Relaxed surfaces of C3Zr2Sc2Tl2 (P-3m1)

Miller indices refer to the conventional cell with roughly a = 3.4 Å, c = 15.2 Å. A slab's termination, or an adsorbate's site, needn't be the most stable one. Unless it was free, the lattice is the bulk crystal's, which may come from another functional.

A (0001) slab (3 C, 2 Sc, 2 Tl and 2 Zr atoms), relaxed in r2SCAN with the first 3 atoms held:
9
Lattice="3.3719 0 0 -1.686 2.9202 0 0 0 27.8845" pbc="T T F"
Zr 0 1.947 12.692
C 1.686 0.973 14.138
Sc 0 0 15.233
Sc 0 0 7.517
C 0 1.947 8.554
Zr 1.686 0.973 10.054
C 0 0 11.351
Tl 0 1.947 17.824
Tl 1.686 0.973 20.645
